Relaxed point defects in Ag3Sn (Pmmn)

Each is one defect in a periodic cell, named by the atoms that it adds and removes. Nearby atoms may have rearranged, and its site needn't be the most stable one. Unless it was free, the lattice is the bulk crystal's, which may come from another functional.

One interstitial N atom (Ag48NSn16), relaxed in r2SCAN with the lattice free:
65
Lattice="9.6157 -6.0351 0.0367 -19.2317 -0.0009 -0.0122 -9.6219 0.0528 -10.496" pbc="T T T"
Ag -18.051 -4.522 -9.605
Ag -13.201 -4.482 -9.597
Ag -3.604 -4.504 -9.581
Sn -22.85 -1.471 -9.63
Sn -18.051 -1.5 -9.621
Sn -13.253 -1.497 -9.643
Sn -8.346 -1.471 -9.597
Ag -8.33 -4.658 -9.481
Ag -15.557 -5.935 -8.697
Ag -20.45 -3.001 -8.742
Ag -15.661 -2.978 -8.741
Ag -6.017 -2.982 -8.718
Ag -20.448 -0.005 -8.73
Ag -15.585 0.005 -8.732
Ag -10.826 0.037 -8.746
Ag -10.89 -3 -8.523
Ag -13.209 -5.998 -6.992
Ag -18.049 -3.018 -7.048
Ag -13.28 -2.996 -7.019
Ag -8.401 -2.995 -6.982
Ag -3.609 -2.991 -7.029
Ag -18.034 0.012 -7.014
Ag -13.224 0.017 -7.042
Ag -8.435 0.02 -7.039
Ag -20.452 -1.5 -6.191
Ag -15.642 -1.485 -6.179
Ag -6.009 -1.467 -6.189
Sn -15.652 -4.507 -6.133
Sn -10.818 -4.511 -6.089
Sn -5.994 -4.486 -6.124
Sn -1.23 -4.503 -6.134
Ag -10.815 -1.468 -6.131
Ag 1.186 -4.516 -4.374
Sn -18.042 -1.474 -4.427
Sn -13.208 -1.479 -4.383
Sn -8.398 -1.482 -4.37
Sn -3.634 -1.499 -4.381
Ag -13.218 -4.5 -4.338
Ag -8.408 -4.485 -4.326
Ag -3.619 -4.518 -4.315
Ag -10.826 -5.998 -3.503
Ag -1.194 -6.005 -3.465
Ag 3.596 -6.002 -3.463
Ag -15.58 -2.989 -3.498
Ag -10.811 -2.967 -3.469
Ag -6.019 -2.993 -3.475
Ag -1.228 -2.99 -3.523
Ag -15.651 0.012 -3.525
Ag 1.262 -2.985 -1.982
Ag -8.412 -5.98 -1.787
Ag 1.197 -6.021 -1.759
Ag 5.956 -5.989 -1.772
Ag -13.199 -3.007 -1.775
Ag -8.41 -2.984 -1.775
Ag -3.611 -3.003 -1.786
Ag -13.303 -0.051 -1.819
Ag -1.298 -1.326 -1.023
Sn -10.809 -4.485 -0.896
Sn -6.01 -4.514 -0.887
Sn -1.282 -4.514 -0.908
Sn 3.624 -4.487 -0.862
Ag -15.659 -1.503 -0.92
Ag -10.809 -1.464 -0.911
Ag -6.024 -1.48 -0.924
N -0.003 -3.019 -0.004
